Relaxed crystal structures

Li5InO4 (Pmmn), relaxed in HSE06:
{"group": "Pmmn", "origin": 2, "cell": {"a": 6.926, "b": 6.488, "c": 4.716}, "sites": [["In", "2a", 0.25, 0.25, 0.2323], ["Li", "2b", 0.25, 0.75, 0.2416], ["Li", "8g", 0.56, 0.5081, 0.2452], ["O", "4e", 0.25, 0.509, 0.4707], ["O", "4f", 0.4993, 0.25, 0.9941]]}

AgRhO2 (R-3m), relaxed in HSE06:
{"group": "R-3m", "cell": {"a": 3.079, "c": 18.526}, "sites": [["Ag", "3a", 0, 0, 0], ["Rh", "3b", 0, 0, 0.5], ["O", "6c", 0, 0, 0.1131]]}

K3InO3 (C2/m), relaxed in r2SCAN:
{"group": "C2/m", "cell": {"a": 7.352, "b": 11.494, "c": 6.638, "beta": 99.19}, "sites": [["In", "4i", 0.1856, 0, 0.1439], ["K", "4g", 0, 0.2547, 0], ["K", "4h", 0, 0.1936, 0.5], ["K", "4i", 0.6307, 0, 0.3597], ["O", "8j", 0.3126, 0.1455, 0.2702], ["O", "4i", 0.9031, 0, 0.1764]]}

Cs3InO3 (P21/c), relaxed in HSE06:
{"group": "P2_1/a", "cell": {"a": 7.815, "b": 12.61, "c": 7.454, "beta": 101.87}, "sites": [["In", "4e", 0.1622, -0.0071, 0.1572], ["Cs", "4e", 0.089, 0.2601, -0.0174], ["Cs", "4e", -0.0053, 0.2144, 0.4549], ["Cs", "4e", 0.6431, -0.0078, 0.3367], ["O", "4e", 0.3275, 0.1186, 0.2275], ["O", "4e", 0.243, 0.8628, 0.3142], ["O", "4e", 0.9004, 0.0478, 0.1258]]}

Na3InO3 (Pnma), relaxed in r2SCAN:
{"group": "Pnma", "cell": {"a": 9.955, "b": 3.375, "c": 11.44}, "sites": [["Na", "4c", 0.2555, 0.25, 0.3003], ["Na", "4c", 0.5771, 0.25, 0.4193], ["Na", "4c", 0.3328, 0.25, 1.0023], ["In", "4c", 0.5467, 0.25, 0.8005], ["O", "4c", 0.5902, 0.25, 0.626], ["O", "4c", 0.7403, 0.25, 0.8658], ["O", "4c", 0.0486, 0.25, 0.3736]]}

Na3InO3 (P-1), relaxed in HSE06:
{"group": "P-1", "cell": {"a": 6.446, "b": 6.277, "c": 6.234, "alpha": 96.06, "beta": 88.46, "gamma": 117.15}, "sites": [["In", "2i", 0.1902, 0.1961, 0.1496], ["Na", "2i", 0.7668, 0.2876, 0.083], ["Na", "2i", 0.7563, 0.178, 0.5232], ["Na", "2i", 0.5748, 0.6511, 0.335], ["O", "2i", 0.187, 0.5179, 0.2118], ["O", "2i", 0.4583, 0.208, 0.3219], ["O", "2i", 0.8372, 0.9552, 0.1754]]}

K4In2O5 (P21/c), relaxed in r2SCAN:
{"group": "P2_1/c", "cell": {"a": 7.42, "b": 5.385, "c": 11.205, "beta": 112.68}, "sites": [["In", "4e", 0.1014, 0.9528, 0.1995], ["K", "4e", 0.2336, 1.0132, 0.5192], ["K", "4e", 0.4402, 0.4947, 0.3419], ["O", "2a", 0, 0, 0], ["O", "4e", 0.9248, 0.0627, 0.2948], ["O", "4e", 0.3851, 1.0088, 0.3184]]}

Li5InO4 (Pbca), relaxed in HSE06:
{"group": "Pbca", "cell": {"a": 9.32, "b": 9.473, "c": 9.225}, "sites": [["In", "8c", 0.1484, 0.1235, 0.0994], ["Li", "8c", 0.118, 0.4, 0.1594], ["Li", "8c", 0.0968, 0.1362, 0.3892], ["Li", "8c", 0.864, 0.1211, 0.1464], ["Li", "8c", 0.1115, 0.8384, 0.122], ["Li", "8c", 0.3598, 0.3849, 0.373], ["O", "8c", 0.2609, -0.0277, 0.9949], ["O", "8c", -0.0088, 0.257, 1.026], ["O", "8c", 0.0236, 0.0005, 0.2384], ["O", "8c", 0.2466, 0.2534, 0.2494]]}

Cs3InO3 (P-1), relaxed in HSE06:
{"group": "P-1", "cell": {"a": 7.676, "b": 7.133, "c": 7.685, "alpha": 91.22, "beta": 100.72, "gamma": 118.41}, "sites": [["In", "2i", 0.1657, 0.1544, 0.1597], ["Cs", "2i", 0.7542, 0.2781, 0.0344], ["Cs", "2i", 0.7895, 0.2257, 0.5408], ["Cs", "2i", 0.6425, 0.6494, 0.3375], ["O", "2i", 0.1316, 0.3699, 0.3088], ["O", "2i", 0.4367, 0.1627, 0.251], ["O", "2i", 0.9282, 0.8288, 0.1147]]}

Cs3InO3 (P21/c), relaxed in HSE06:
{"group": "P2_1/c", "cell": {"a": 8.15, "b": 7.417, "c": 11.897, "beta": 95.86}, "sites": [["Cs", "4e", 0.0513, 0.1281, 0.1566], ["Cs", "4e", 0.3443, 0.1626, 0.9256], ["Cs", "4e", 0.3767, 0.6769, 0.8072], ["In", "4e", 0.1547, 0.5863, 0.0679], ["O", "4e", 0.1019, 0.0532, 0.4121], ["O", "4e", 0.2416, 0.6608, 0.5418], ["O", "4e", 0.2896, 0.0499, 0.6941]]}

Cs3InO3 (Cmce), relaxed in HSE06:
{"group": "Cmce", "cell": {"a": 17.814, "b": 6.681, "c": 11.793}, "sites": [["In", "8d", 0.0866, 0, 0], ["Cs", "8f", 0, 0.1167, 0.332], ["Cs", "16g", 0.1845, 0.3737, 0.1361], ["O", "8f", 0, 0.1697, 0.0793], ["O", "16g", 0.1491, 0.8238, 0.1061]]}
